Relaxed surfaces of CoNi7Si8 (P-1)

Miller indices refer to the conventional cell with roughly a = 7.8 Å, b = 7.8 Å, c = 8.3 Å, alpha = 115.6°, beta = 115.6°, gamma = 94.8°. A slab's termination, or an adsorbate's site, needn't be the most stable one. Unless it was free, the lattice is the bulk crystal's, which may come from another functional.

A (100) slab with H added as an adsorbate (4 Co, 1 H, 28 Ni and 32 Si atoms), relaxed in r2SCAN with the first 32 atoms held:
65
Lattice="7.5945 0 0 -3.4544 7.611 0 0 0 27.5843" pbc="T T F"
Ni -3.122 7.5 6.116
Si 6.261 1.575 6.311
Si 2.213 0.803 6.547
Ni 4.364 0.49 6.749
Ni -0.764 6.179 7.036
Si 1.504 5.932 7.143
Ni 0.517 2.117 7.435
Si -1.117 3.9 7.446
Si 4.6 5.751 7.581
Si 2.124 3.688 7.907
Ni 3.011 7.515 7.99
Ni 4.354 3.571 8.337
Co 2.68 1.502 8.701
Si 4.881 1.316 8.82
Ni 0.403 4.97 9.014
Si -1.132 6.85 9.147
Si 0.49 0.946 9.363
Ni -1.07 2.789 9.506
Si 2.036 6.441 9.721
Co 4.299 6.326 9.849
Ni 2.64 4.212 10.243
Si 4.921 4.181 10.455
Ni 3.875 0.207 10.671
Si 2.335 2.037 10.84
Si 0.435 3.852 10.963
Ni -1.094 5.69 11.153
Si 5.464 1.744 11.335
Ni 0.113 1.638 11.55
Ni 2.622 7.122 11.919
Si -2.738 6.992 12.034
Ni 3.896 3.106 12.319
Si 2.34 4.889 12.43
Si 0.427 6.708 12.648
Ni 2.321 0.884 12.768
Si -2.089 4.602 13.056
Ni 0.142 4.483 13.176
Ni 6.106 2.352 13.537
Si 0.75 2.246 13.751
Ni 3.857 5.901 13.926
Si 5.784 0.135 14.117
Si 3.89 1.946 14.241
Ni 2.344 3.77 14.407
Si -2.169 7.418 14.606
Ni 0.116 7.384 14.828
Co -1.531 5.284 15.262
Si 0.746 5.164 15.367
Ni -0.315 1.208 15.584
Si 5.729 3.053 15.724
Si 3.882 4.756 15.922
Ni 2.369 6.653 16.081
Si 1.338 2.678 16.285
Co 3.528 2.493 16.372
Ni 1.849 0.403 16.716
Ni -0.222 4.101 17.125
Si 4.05 0.285 17.157
Si -1.835 5.852 17.521
Si 7.355 0.09 17.634
Ni 5.632 1.85 17.646
Si 1.276 5.683 17.926
Ni 3.528 5.402 18.048
Si 3.935 3.171 18.534
Ni 1.76 3.487 18.478
Si -0.147 2.407 18.745
Ni -1.774 4.074 18.945
H 2.642 2.695 19.523

A (100) slab with H added as an adsorbate (4 Co, 1 H, 28 Ni and 32 Si atoms), relaxed in r2SCAN with the first 32 atoms held:
65
Lattice="7.5945 0 0 -3.4544 7.611 0 0 0 27.5843" pbc="T T F"
Ni -3.122 7.5 6.116
Si 6.261 1.575 6.311
Si 2.213 0.803 6.547
Ni 4.364 0.49 6.749
Ni -0.764 6.179 7.036
Si 1.504 5.932 7.143
Ni 0.517 2.117 7.435
Si -1.117 3.9 7.446
Si 4.6 5.751 7.581
Si 2.124 3.688 7.907
Ni 3.011 7.515 7.99
Ni 4.354 3.571 8.337
Co 2.68 1.502 8.701
Si 4.881 1.316 8.82
Ni 0.403 4.97 9.014
Si -1.132 6.85 9.147
Si 0.49 0.946 9.363
Ni -1.07 2.789 9.506
Si 2.036 6.441 9.721
Co 4.299 6.326 9.849
Ni 2.64 4.212 10.243
Si 4.921 4.181 10.455
Ni 3.875 0.207 10.671
Si 2.335 2.037 10.84
Si 0.435 3.852 10.963
Ni -1.094 5.69 11.153
Si 5.464 1.744 11.335
Ni 0.113 1.638 11.55
Ni 2.622 7.122 11.919
Si -2.738 6.992 12.034
Ni 3.896 3.106 12.319
Si 2.34 4.889 12.43
Si 0.423 6.707 12.654
Ni 2.323 0.884 12.771
Si 5.501 4.6 13.03
Ni 0.142 4.477 13.163
Ni 6.103 2.35 13.541
Si 0.753 2.245 13.748
Ni 3.864 5.912 13.922
Si 5.778 0.135 14.12
Si 3.88 1.95 14.257
Ni 2.343 3.782 14.413
Si -2.155 7.417 14.635
Ni 0.118 7.383 14.841
Co -1.524 5.255 15.198
Si 0.733 5.16 15.362
Ni -0.309 1.193 15.578
Si 5.734 3.042 15.732
Si 3.91 4.761 15.92
Ni 2.396 6.609 16.06
Si 1.321 2.699 16.257
Co 3.534 2.53 16.394
Ni 1.862 0.461 16.762
Ni -0.253 4.121 17.124
Si 4.102 0.301 17.168
Si -1.783 5.892 17.414
Si 7.327 0.091 17.63
Ni 5.694 1.879 17.67
Si 1.304 5.677 17.935
Ni 3.572 5.39 18.084
Ni 1.829 3.477 18.352
Si 3.915 2.979 18.632
Si -0.082 2.47 18.787
Ni 5.689 4.154 18.886
H 4.562 5.105 19.427

A (100) slab with H added as an adsorbate (4 Co, 1 H, 28 Ni and 32 Si atoms), relaxed in r2SCAN with the first 32 atoms held:
65
Lattice="7.5945 0 0 -3.4544 7.611 0 0 0 27.5843" pbc="T T F"
Ni -3.122 7.5 6.116
Si 6.261 1.575 6.311
Si 2.213 0.803 6.547
Ni 4.364 0.49 6.749
Ni -0.764 6.179 7.036
Si 1.504 5.932 7.143
Ni 0.517 2.117 7.435
Si -1.117 3.9 7.446
Si 4.6 5.751 7.581
Si 2.124 3.688 7.907
Ni 3.011 7.515 7.99
Ni 4.354 3.571 8.337
Co 2.68 1.502 8.701
Si 4.881 1.316 8.82
Ni 0.403 4.97 9.014
Si -1.132 6.85 9.147
Si 0.49 0.946 9.363
Ni -1.07 2.789 9.506
Si 2.036 6.441 9.721
Co 4.299 6.326 9.849
Ni 2.64 4.212 10.243
Si 4.921 4.181 10.455
Ni 3.875 0.207 10.671
Si 2.335 2.037 10.84
Si 0.435 3.852 10.963
Ni -1.094 5.69 11.153
Si 5.464 1.744 11.335
Ni 0.113 1.638 11.55
Ni 2.622 7.122 11.919
Si -2.738 6.992 12.034
Ni 3.896 3.106 12.319
Si 2.34 4.889 12.43
Si 0.424 6.706 12.65
Ni 2.328 0.886 12.766
Si 5.5 4.606 13.051
Ni 0.141 4.482 13.173
Ni 6.101 2.354 13.531
Si 0.754 2.251 13.746
Ni 3.854 5.913 13.926
Si 5.779 0.141 14.113
Si 3.88 1.956 14.257
Ni 2.338 3.783 14.425
Si -2.157 7.423 14.601
Ni 0.12 7.385 14.83
Co -1.534 5.29 15.237
Si 0.726 5.161 15.384
Ni -0.296 1.198 15.557
Si 5.73 3.058 15.708
Si 3.889 4.765 15.928
Ni 2.36 6.648 16.065
Si 1.334 2.657 16.278
Co 3.545 2.501 16.402
Ni 1.861 0.38 16.724
Ni -0.268 4.079 17.121
Si 4.087 0.287 17.172
Si -1.858 5.815 17.49
Si 7.327 0.101 17.628
Ni 5.697 1.852 17.598
Si 1.268 5.674 17.947
Ni 3.524 5.423 18.043
Ni 1.84 3.503 18.345
Si 3.981 3.203 18.586
Si -0.059 2.417 18.78
Ni -1.744 4.062 19.024
H 4.832 3.401 20.048

A (100) slab with O added as an adsorbate (4 Co, 28 Ni, 1 O and 32 Si atoms), relaxed in r2SCAN with the first 32 atoms held:
65
Lattice="7.5945 0 0 -3.4544 7.611 0 0 0 27.5843" pbc="T T F"
Ni -3.122 7.5 6.116
Si 6.261 1.575 6.311
Si 2.213 0.803 6.547
Ni 4.364 0.49 6.749
Ni -0.764 6.179 7.036
Si 1.504 5.932 7.143
Ni 0.517 2.117 7.435
Si -1.117 3.9 7.446
Si 4.6 5.751 7.581
Si 2.124 3.688 7.907
Ni 3.011 7.515 7.99
Ni 4.354 3.571 8.337
Co 2.68 1.502 8.701
Si 4.881 1.316 8.82
Ni 0.403 4.97 9.014
Si -1.132 6.85 9.147
Si 0.49 0.946 9.363
Ni -1.07 2.789 9.506
Si 2.036 6.441 9.721
Co 4.299 6.326 9.849
Ni 2.64 4.212 10.243
Si 4.921 4.181 10.455
Ni 3.875 0.207 10.671
Si 2.335 2.037 10.84
Si 0.435 3.852 10.963
Ni -1.094 5.69 11.153
Si 5.464 1.744 11.335
Ni 0.113 1.638 11.55
Ni 2.622 7.122 11.919
Si -2.738 6.992 12.034
Ni 3.896 3.106 12.319
Si 2.34 4.889 12.43
Si 0.424 6.711 12.664
Ni 2.332 0.882 12.764
Si 5.503 4.604 13.055
Ni 0.143 4.484 13.17
Ni 6.101 2.344 13.523
Si 0.756 2.253 13.744
Ni 3.85 5.908 13.927
Si 5.781 0.126 14.123
Si 3.878 1.954 14.246
Ni 2.339 3.79 14.427
Si -2.163 7.422 14.591
Ni 0.128 7.39 14.867
Co -1.531 5.288 15.23
Si 0.725 5.167 15.387
Ni -0.313 1.211 15.549
Si 5.735 3.059 15.693
Si 3.902 4.75 15.924
Ni 2.342 6.648 16.104
Si 1.328 2.659 16.274
Co 3.531 2.481 16.395
Ni 1.843 0.399 16.682
Ni -0.244 4.083 17.113
Si 4.108 0.375 17.191
Si -1.897 5.822 17.484
Si 7.344 0.096 17.609
Ni 5.75 1.904 17.606
Ni 3.533 5.38 18.033
Si 1.306 5.578 17.985
Ni 1.84 3.451 18.366
O 0.589 6.978 18.549
Si 3.99 3.15 18.552
Si -0.077 2.453 18.834
Ni -1.749 4.092 18.97

A (100) slab with O added as an adsorbate (4 Co, 28 Ni, 1 O and 32 Si atoms), relaxed in r2SCAN with the first 32 atoms held:
65
Lattice="7.5945 0 0 -3.4544 7.611 0 0 0 27.5843" pbc="T T F"
Ni -3.122 7.5 6.116
Si 6.261 1.575 6.311
Si 2.213 0.803 6.547
Ni 4.364 0.49 6.749
Ni -0.764 6.179 7.036
Si 1.504 5.932 7.143
Ni 0.517 2.117 7.435
Si -1.117 3.9 7.446
Si 4.6 5.751 7.581
Si 2.124 3.688 7.907
Ni 3.011 7.515 7.99
Ni 4.354 3.571 8.337
Co 2.68 1.502 8.701
Si 4.881 1.316 8.82
Ni 0.403 4.97 9.014
Si -1.132 6.85 9.147
Si 0.49 0.946 9.363
Ni -1.07 2.789 9.506
Si 2.036 6.441 9.721
Co 4.299 6.326 9.849
Ni 2.64 4.212 10.243
Si 4.921 4.181 10.455
Ni 3.875 0.207 10.671
Si 2.335 2.037 10.84
Si 0.435 3.852 10.963
Ni -1.094 5.69 11.153
Si 5.464 1.744 11.335
Ni 0.113 1.638 11.55
Ni 2.622 7.122 11.919
Si -2.738 6.992 12.034
Ni 3.896 3.106 12.319
Si 2.34 4.889 12.43
Si 0.43 6.705 12.645
Ni 2.331 0.892 12.761
Si 5.502 4.602 13.062
Ni 0.143 4.483 13.178
Ni 6.099 2.35 13.539
Si 0.747 2.245 13.754
Ni 3.847 5.911 13.928
Si 5.779 0.133 14.12
Si 3.881 1.957 14.267
Ni 2.328 3.768 14.421
Si -2.15 7.415 14.554
Ni 0.137 7.372 14.813
Co -1.538 5.301 15.251
Si 0.734 5.156 15.395
Ni -0.303 1.181 15.566
Si 5.739 3.053 15.731
Si 3.885 4.754 15.913
Ni 2.36 6.673 16.116
Si 1.313 2.638 16.324
Co 3.524 2.516 16.413
Ni 1.9 0.364 16.648
Ni -0.263 4.077 17.141
Si 4.084 0.312 17.161
Si -1.786 5.843 17.526
Si 4.005 7.594 17.563
Ni 5.621 1.913 17.656
Si 1.269 5.673 17.937
Ni 3.552 5.377 18.019
Ni 1.836 3.52 18.366
Si 3.956 3.134 18.639
O 7.085 1.02 18.852
Si -0.089 2.681 19.048
Ni -1.806 4.161 19.027

A (-111) slab with H added as an adsorbate (4 Co, 1 H, 28 Ni and 32 Si atoms), relaxed in RPBE with the first 36 atoms held:
65
Lattice="8.7748 0 0 0.009 10.4429 0 0 0 22.3083" pbc="T T F"
Si 3.109 9.564 5.932
Si 3.099 4.3 6.044
Ni 1.045 0.121 6.141
Ni 1.057 5.356 6.163
Si 8.209 1.798 6.464
Ni 1.598 2.677 6.477
Si 8.294 7.085 6.466
Ni 1.668 7.918 6.454
Si 6.527 3.518 6.828
Si 6.581 8.744 6.832
Ni 4.373 7.887 6.912
Ni 4.355 2.583 6.956
Ni 4.819 10.361 7.311
Co 4.788 5.08 7.389
Si 2.73 1.028 7.491
Si 2.798 6.282 7.471
Ni 7.535 5.289 7.923
Co 7.526 0.051 7.969
Si 0.8 4.184 8.026
Si 0.769 9.385 7.989
Si 5.841 1.583 8.475
Si 5.781 6.808 8.454
Ni 7.907 2.633 8.658
Ni 7.861 7.86 8.685
Si 4.021 3.571 8.997
Si 4.003 8.812 8.987
Ni 1.865 7.806 9.244
Ni 1.868 2.569 9.268
Ni 2.396 5.207 9.564
Ni 2.388 10.419 9.59
Si 0.226 0.858 9.677
Si 0.233 6.114 9.693
Si 7.208 4.339 10.115
Si 7.215 9.595 10.132
Ni 5.053 0.035 10.219
Ni 5.045 5.247 10.244
Ni 5.582 2.652 10.549
Ni 5.571 7.888 10.546
Si 3.443 1.652 10.817
Si 3.424 6.883 10.807
Ni 8.373 2.601 11.117
Ni 8.311 7.818 11.147
Si 1.605 8.865 11.332
Si 1.678 3.638 11.367
Si 6.693 1.09 11.809
Si 6.645 6.267 11.779
Co 8.701 10.407 11.823
Ni 8.684 5.155 11.884
Si 4.654 4.139 12.348
Co 2.671 5.374 12.409
Si 4.715 9.475 12.36
Ni 2.629 0.095 12.463
Ni 3.103 7.876 12.847
Ni 3.08 2.544 12.906
Si 0.882 1.694 12.983
Si 0.926 6.928 12.969
Si 7.892 3.326 13.337
Ni 5.856 7.789 13.315
Si 8.025 8.664 13.336
Ni 5.748 2.478 13.367
Ni 6.393 5.081 13.635
Ni 6.425 10.352 13.644
Si 4.363 6.155 13.741
Si 4.274 0.849 14.057
H 3.919 0.387 15.452

A (-111) slab with H added as an adsorbate (4 Co, 1 H, 28 Ni and 32 Si atoms), relaxed in RPBE with the first 36 atoms held:
65
Lattice="8.7748 0 0 0.009 10.4429 0 0 0 22.3083" pbc="T T F"
Si 3.109 9.564 5.932
Si 3.099 4.3 6.044
Ni 1.045 0.121 6.141
Ni 1.057 5.356 6.163
Si 8.209 1.798 6.464
Ni 1.598 2.677 6.477
Si 8.294 7.085 6.466
Ni 1.668 7.918 6.454
Si 6.527 3.518 6.828
Si 6.581 8.744 6.832
Ni 4.373 7.887 6.912
Ni 4.355 2.583 6.956
Ni 4.819 10.361 7.311
Co 4.788 5.08 7.389
Si 2.73 1.028 7.491
Si 2.798 6.282 7.471
Ni 7.535 5.289 7.923
Co 7.526 0.051 7.969
Si 0.8 4.184 8.026
Si 0.769 9.385 7.989
Si 5.841 1.583 8.475
Si 5.781 6.808 8.454
Ni 7.907 2.633 8.658
Ni 7.861 7.86 8.685
Si 4.021 3.571 8.997
Si 4.003 8.812 8.987
Ni 1.865 7.806 9.244
Ni 1.868 2.569 9.268
Ni 2.396 5.207 9.564
Ni 2.388 10.419 9.59
Si 0.226 0.858 9.677
Si 0.233 6.114 9.693
Si 7.208 4.339 10.115
Si 7.215 9.595 10.132
Ni 5.053 0.035 10.219
Ni 5.045 5.247 10.244
Ni 5.577 7.888 10.546
Ni 5.578 2.645 10.566
Si 3.438 1.64 10.827
Si 3.432 6.879 10.796
Ni 8.337 2.586 11.133
Ni 8.326 7.821 11.165
Si 1.644 3.638 11.343
Si 1.614 8.891 11.331
Si 6.649 1.068 11.843
Si 6.625 6.282 11.811
Co 8.678 10.409 11.85
Ni 8.648 5.15 11.889
Si 4.652 4.163 12.331
Si 4.691 9.47 12.323
Co 2.67 5.346 12.403
Ni 2.596 0.11 12.51
Si 0.996 6.892 12.823
Ni 3.117 7.865 12.837
Ni 3.049 2.585 12.892
Si 0.847 1.724 12.99
Si 7.828 8.736 13.238
Ni 5.765 7.78 13.344
Ni 5.742 2.533 13.382
Si 7.888 3.359 13.359
Ni 6.362 5.093 13.658
Ni 6.316 10.393 13.732
Si 4.313 6.121 13.794
Si 4.26 0.923 13.929
H 0.287 7.763 14.075

A (-111) slab with OH added as an adsorbate (4 Co, 1 H, 28 Ni, 1 O and 32 Si atoms), relaxed in RPBE with the first 36 atoms held:
66
Lattice="8.7748 0 0 0.009 10.4429 0 0 0 22.3083" pbc="T T F"
Si 3.109 9.564 5.932
Si 3.099 4.3 6.044
Ni 1.045 0.121 6.141
Ni 1.057 5.356 6.163
Si 8.209 1.798 6.464
Ni 1.598 2.677 6.477
Si 8.294 7.085 6.466
Ni 1.668 7.918 6.454
Si 6.527 3.518 6.828
Si 6.581 8.744 6.832
Ni 4.373 7.887 6.912
Ni 4.355 2.583 6.956
Ni 4.819 10.361 7.311
Co 4.788 5.08 7.389
Si 2.73 1.028 7.491
Si 2.798 6.282 7.471
Ni 7.535 5.289 7.923
Co 7.526 0.051 7.969
Si 0.8 4.184 8.026
Si 0.769 9.385 7.989
Si 5.841 1.583 8.475
Si 5.781 6.808 8.454
Ni 7.907 2.633 8.658
Ni 7.861 7.86 8.685
Si 4.021 3.571 8.997
Si 4.003 8.812 8.987
Ni 1.865 7.806 9.244
Ni 1.868 2.569 9.268
Ni 2.396 5.207 9.564
Ni 2.388 10.419 9.59
Si 0.226 0.858 9.677
Si 0.233 6.114 9.693
Si 7.208 4.339 10.115
Si 7.215 9.595 10.132
Ni 5.053 0.035 10.219
Ni 5.045 5.247 10.244
Ni 5.572 7.886 10.544
Ni 5.581 2.649 10.558
Si 3.443 1.648 10.817
Si 3.424 6.884 10.807
Ni 8.369 2.598 11.116
Ni 8.312 7.82 11.149
Si 1.608 8.868 11.335
Si 1.67 3.641 11.362
Si 6.692 1.075 11.805
Si 6.645 6.266 11.779
Co 8.707 10.407 11.819
Ni 8.682 5.158 11.885
Si 4.65 4.146 12.345
Co 2.666 5.375 12.408
Si 4.716 9.47 12.355
Ni 2.635 0.098 12.473
Ni 3.102 7.877 12.848
Ni 3.075 2.552 12.897
Si 0.878 1.7 12.975
Si 0.923 6.932 12.973
Si 7.888 3.324 13.333
Ni 5.855 7.788 13.314
Si 8.017 8.673 13.334
Ni 5.744 2.475 13.353
Ni 6.392 5.082 13.636
Ni 6.405 10.36 13.649
Si 4.361 6.156 13.739
Si 4.262 0.883 14.062
O 3.888 0.537 15.661
H 2.994 0.2 15.826

A (-111) slab with OH added as an adsorbate (4 Co, 1 H, 28 Ni, 1 O and 32 Si atoms), relaxed in RPBE with the first 36 atoms held:
66
Lattice="8.7748 0 0 0.009 10.4429 0 0 0 22.3083" pbc="T T F"
Si 3.109 9.564 5.932
Si 3.099 4.3 6.044
Ni 1.045 0.121 6.141
Ni 1.057 5.356 6.163
Si 8.209 1.798 6.464
Ni 1.598 2.677 6.477
Si 8.294 7.085 6.466
Ni 1.668 7.918 6.454
Si 6.527 3.518 6.828
Si 6.581 8.744 6.832
Ni 4.373 7.887 6.912
Ni 4.355 2.583 6.956
Ni 4.819 10.361 7.311
Co 4.788 5.08 7.389
Si 2.73 1.028 7.491
Si 2.798 6.282 7.471
Ni 7.535 5.289 7.923
Co 7.526 0.051 7.969
Si 0.8 4.184 8.026
Si 0.769 9.385 7.989
Si 5.841 1.583 8.475
Si 5.781 6.808 8.454
Ni 7.907 2.633 8.658
Ni 7.861 7.86 8.685
Si 4.021 3.571 8.997
Si 4.003 8.812 8.987
Ni 1.865 7.806 9.244
Ni 1.868 2.569 9.268
Ni 2.396 5.207 9.564
Ni 2.388 10.419 9.59
Si 0.226 0.858 9.677
Si 0.233 6.114 9.693
Si 7.208 4.339 10.115
Si 7.215 9.595 10.132
Ni 5.053 0.035 10.219
Ni 5.045 5.247 10.244
Ni 5.578 7.888 10.548
Ni 5.58 2.646 10.56
Si 3.441 1.641 10.832
Si 3.439 6.877 10.776
Ni 8.338 2.586 11.133
Ni 8.329 7.822 11.196
Si 1.645 3.635 11.34
Si 1.612 8.896 11.335
Si 6.646 1.075 11.844
Si 6.623 6.283 11.819
Ni 8.65 5.144 11.887
Co 8.67 10.414 11.85
Si 4.658 4.158 12.328
Si 4.69 9.493 12.325
Co 2.679 5.345 12.391
Ni 2.59 0.116 12.512
Si 1.035 6.868 12.792
Ni 3.144 7.859 12.805
Ni 3.045 2.591 12.896
Si 0.842 1.725 12.989
Si 7.803 8.773 13.249
Ni 5.755 7.794 13.339
Ni 5.739 2.531 13.389
Si 7.887 3.357 13.361
Ni 6.366 5.086 13.664
Ni 6.304 10.415 13.744
Si 4.322 6.12 13.79
Si 4.243 0.932 13.948
O 0.298 7.745 14.271
H 8.573 7.13 14.845

A (100) slab (4 Co, 28 Ni and 32 Si atoms), relaxed in RPBE:
64
Lattice="7.743 0 0 -3.527 7.694 0 0 0 27.8084" pbc="T T F"
Ni -3.189 7.532 7.353
Si 6.387 1.556 7.578
Si 2.255 0.753 7.82
Ni 4.452 0.451 8.009
Ni -0.772 6.183 8.298
Si 1.537 5.942 8.419
Ni 0.539 2.097 8.712
Si -1.135 3.882 8.724
Si 4.693 5.771 8.861
Si 2.176 3.684 9.197
Ni 3.072 7.553 9.278
Ni 4.444 3.559 9.615
Co 2.737 1.465 10
Si 4.972 1.272 10.123
Ni 0.408 4.963 10.323
Si -1.152 6.86 10.45
Si 0.513 0.893 10.669
Ni -1.084 2.749 10.814
Si 2.086 6.44 11.031
Co 4.388 6.327 11.161
Ni 2.702 4.183 11.565
Si 5.021 4.152 11.784
Ni 3.96 0.129 11.998
Si 2.388 1.977 12.18
Si 0.454 3.817 12.298
Ni -1.107 5.675 12.491
Si 5.583 1.682 12.673
Ni 0.127 1.571 12.896
Ni 2.681 7.113 13.267
Si -2.791 6.972 13.391
Ni 3.982 3.049 13.679
Si 2.389 4.845 13.795
Si 0.448 6.68 14.013
Ni 2.382 0.782 14.129
Si 5.628 4.553 14.417
Ni 0.156 4.412 14.542
Ni 6.238 2.26 14.912
Si 0.781 2.149 15.136
Ni 3.944 5.85 15.317
Si 5.91 0.014 15.511
Si 3.976 1.854 15.628
Ni 2.404 3.702 15.81
Si -2.184 7.373 16.025
Ni 0.135 7.343 16.243
Co -1.551 5.198 16.647
Si 0.752 5.085 16.777
Ni -0.294 1.083 16.994
Si 5.851 2.938 17.14
Si 3.989 4.666 17.358
Ni 2.429 6.563 17.485
Si 1.392 2.559 17.686
Co 3.627 2.366 17.808
Ni 1.92 0.273 18.193
Ni -0.235 3.972 18.53
Si 4.188 0.147 18.611
Si -1.856 5.754 18.948
Ni 5.825 1.735 19.096
Si 3.972 7.643 19.084
Si 1.3 5.583 19.39
Ni 3.609 5.342 19.511
Ni 1.912 3.381 19.799
Si 4.109 3.078 19.989
Si -0.023 2.275 20.23
Ni -1.717 3.993 20.455

A (100) slab with H added as an adsorbate (4 Co, 1 H, 28 Ni and 32 Si atoms), relaxed in RPBE with the first 49 atoms held:
65
Lattice="7.743 0 0 -3.527 7.694 0 0 0 27.8084" pbc="T T F"
Ni -3.189 7.532 6.103
Si 6.387 1.556 6.328
Si 2.255 0.753 6.57
Ni 4.452 0.451 6.759
Ni -0.772 6.183 7.048
Si 1.537 5.942 7.169
Ni 0.539 2.097 7.462
Si -1.135 3.882 7.474
Si 4.693 5.771 7.611
Si 2.176 3.684 7.947
Ni 3.072 7.553 8.028
Ni 4.444 3.559 8.365
Co 2.737 1.465 8.75
Si 4.972 1.272 8.873
Ni 0.408 4.963 9.073
Si -1.152 6.86 9.2
Si 0.513 0.893 9.419
Ni -1.084 2.749 9.564
Si 2.086 6.44 9.781
Co 4.388 6.327 9.911
Ni 2.702 4.183 10.315
Si 5.021 4.152 10.534
Ni 3.96 0.129 10.748
Si 2.388 1.977 10.93
Si 0.454 3.817 11.048
Ni -1.107 5.675 11.241
Si 5.583 1.682 11.423
Ni 0.127 1.571 11.646
Ni 2.681 7.113 12.017
Si -2.791 6.972 12.141
Ni 3.982 3.049 12.429
Si 2.389 4.845 12.545
Si 0.448 6.68 12.763
Ni 2.382 0.782 12.879
Si 5.628 4.553 13.167
Ni 0.156 4.412 13.292
Ni 6.238 2.26 13.662
Si 0.781 2.149 13.886
Ni 3.944 5.85 14.067
Si 5.91 0.014 14.261
Si 3.976 1.854 14.378
Ni 2.404 3.702 14.56
Si -2.184 7.373 14.775
Ni 0.135 7.343 14.993
Co -1.551 5.198 15.397
Si 0.752 5.085 15.527
Ni -0.294 1.083 15.744
Si 5.851 2.938 15.89
Si 3.989 4.666 16.108
Ni 2.436 6.572 16.24
Si 1.393 2.572 16.458
Co 3.619 2.369 16.55
Ni 1.905 0.276 16.931
Si 4.15 0.127 17.348
Ni -0.217 3.986 17.31
Si -1.846 5.763 17.709
Ni 5.761 1.709 17.844
Si 3.983 7.636 17.827
Si 1.322 5.589 18.119
Ni 3.618 5.318 18.264
Si 4.035 3.047 18.745
Ni 1.82 3.367 18.695
Si -0.121 2.264 18.952
Ni -1.789 3.967 19.177
H 2.751 2.585 19.762

A (100) slab with H added as an adsorbate (4 Co, 1 H, 28 Ni and 32 Si atoms), relaxed in RPBE with the first 49 atoms held:
65
Lattice="7.743 0 0 -3.527 7.694 0 0 0 27.8084" pbc="T T F"
Ni -3.189 7.532 6.103
Si 6.387 1.556 6.328
Si 2.255 0.753 6.57
Ni 4.452 0.451 6.759
Ni -0.772 6.183 7.048
Si 1.537 5.942 7.169
Ni 0.539 2.097 7.462
Si -1.135 3.882 7.474
Si 4.693 5.771 7.611
Si 2.176 3.684 7.947
Ni 3.072 7.553 8.028
Ni 4.444 3.559 8.365
Co 2.737 1.465 8.75
Si 4.972 1.272 8.873
Ni 0.408 4.963 9.073
Si -1.152 6.86 9.2
Si 0.513 0.893 9.419
Ni -1.084 2.749 9.564
Si 2.086 6.44 9.781
Co 4.388 6.327 9.911
Ni 2.702 4.183 10.315
Si 5.021 4.152 10.534
Ni 3.96 0.129 10.748
Si 2.388 1.977 10.93
Si 0.454 3.817 11.048
Ni -1.107 5.675 11.241
Si 5.583 1.682 11.423
Ni 0.127 1.571 11.646
Ni 2.681 7.113 12.017
Si -2.791 6.972 12.141
Ni 3.982 3.049 12.429
Si 2.389 4.845 12.545
Si 0.448 6.68 12.763
Ni 2.382 0.782 12.879
Si 5.628 4.553 13.167
Ni 0.156 4.412 13.292
Ni 6.238 2.26 13.662
Si 0.781 2.149 13.886
Ni 3.944 5.85 14.067
Si 5.91 0.014 14.261
Si 3.976 1.854 14.378
Ni 2.404 3.702 14.56
Si -2.184 7.373 14.775
Ni 0.135 7.343 14.993
Co -1.551 5.198 15.397
Si 0.752 5.085 15.527
Ni -0.294 1.083 15.744
Si 5.851 2.938 15.89
Si 3.989 4.666 16.108
Ni 2.43 6.569 16.233
Si 1.391 2.548 16.439
Co 3.635 2.364 16.574
Ni 1.912 0.242 16.941
Ni -0.25 3.964 17.305
Si 4.178 0.118 17.365
Si -1.872 5.714 17.687
Ni 5.81 1.703 17.802
Si 3.96 7.641 17.834
Si 1.311 5.575 18.14
Ni 3.606 5.334 18.259
Ni 1.899 3.371 18.557
Si 4.085 3.083 18.789
Si -0.042 2.269 18.981
Ni -1.754 3.949 19.256
H 4.926 3.265 20.267

A (100) slab with OH added as an adsorbate (4 Co, 1 H, 28 Ni, 1 O and 32 Si atoms), relaxed in RPBE with the first 49 atoms held:
66
Lattice="7.743 0 0 -3.527 7.694 0 0 0 27.8084" pbc="T T F"
Ni -3.189 7.532 6.103
Si 6.387 1.556 6.328
Si 2.255 0.753 6.57
Ni 4.452 0.451 6.759
Ni -0.772 6.183 7.048
Si 1.537 5.942 7.169
Ni 0.539 2.097 7.462
Si -1.135 3.882 7.474
Si 4.693 5.771 7.611
Si 2.176 3.684 7.947
Ni 3.072 7.553 8.028
Ni 4.444 3.559 8.365
Co 2.737 1.465 8.75
Si 4.972 1.272 8.873
Ni 0.408 4.963 9.073
Si -1.152 6.86 9.2
Si 0.513 0.893 9.419
Ni -1.084 2.749 9.564
Si 2.086 6.44 9.781
Co 4.388 6.327 9.911
Ni 2.702 4.183 10.315
Si 5.021 4.152 10.534
Ni 3.96 0.129 10.748
Si 2.388 1.977 10.93
Si 0.454 3.817 11.048
Ni -1.107 5.675 11.241
Si 5.583 1.682 11.423
Ni 0.127 1.571 11.646
Ni 2.681 7.113 12.017
Si -2.791 6.972 12.141
Ni 3.982 3.049 12.429
Si 2.389 4.845 12.545
Si 0.448 6.68 12.763
Ni 2.382 0.782 12.879
Si 5.628 4.553 13.167
Ni 0.156 4.412 13.292
Ni 6.238 2.26 13.662
Si 0.781 2.149 13.886
Ni 3.944 5.85 14.067
Si 5.91 0.014 14.261
Si 3.976 1.854 14.378
Ni 2.404 3.702 14.56
Si -2.184 7.373 14.775
Ni 0.135 7.343 14.993
Co -1.551 5.198 15.397
Si 0.752 5.085 15.527
Ni -0.294 1.083 15.744
Si 5.851 2.938 15.89
Si 3.989 4.666 16.108
Ni 2.421 6.575 16.243
Si 1.371 2.561 16.407
Co 3.621 2.375 16.554
Ni 1.932 0.302 16.947
Ni -0.234 3.982 17.315
Si 4.208 0.184 17.367
Si -1.873 5.795 17.678
Si 3.974 7.69 17.836
Ni 5.85 1.768 17.863
Si 1.289 5.596 18.133
Ni 3.6 5.363 18.252
Ni 1.899 3.376 18.48
Si 4.102 3.069 18.737
Si -0.053 2.281 19.139
Ni -1.787 4.092 19.166
O -0.062 2.077 20.82
H 0.797 2.227 21.249
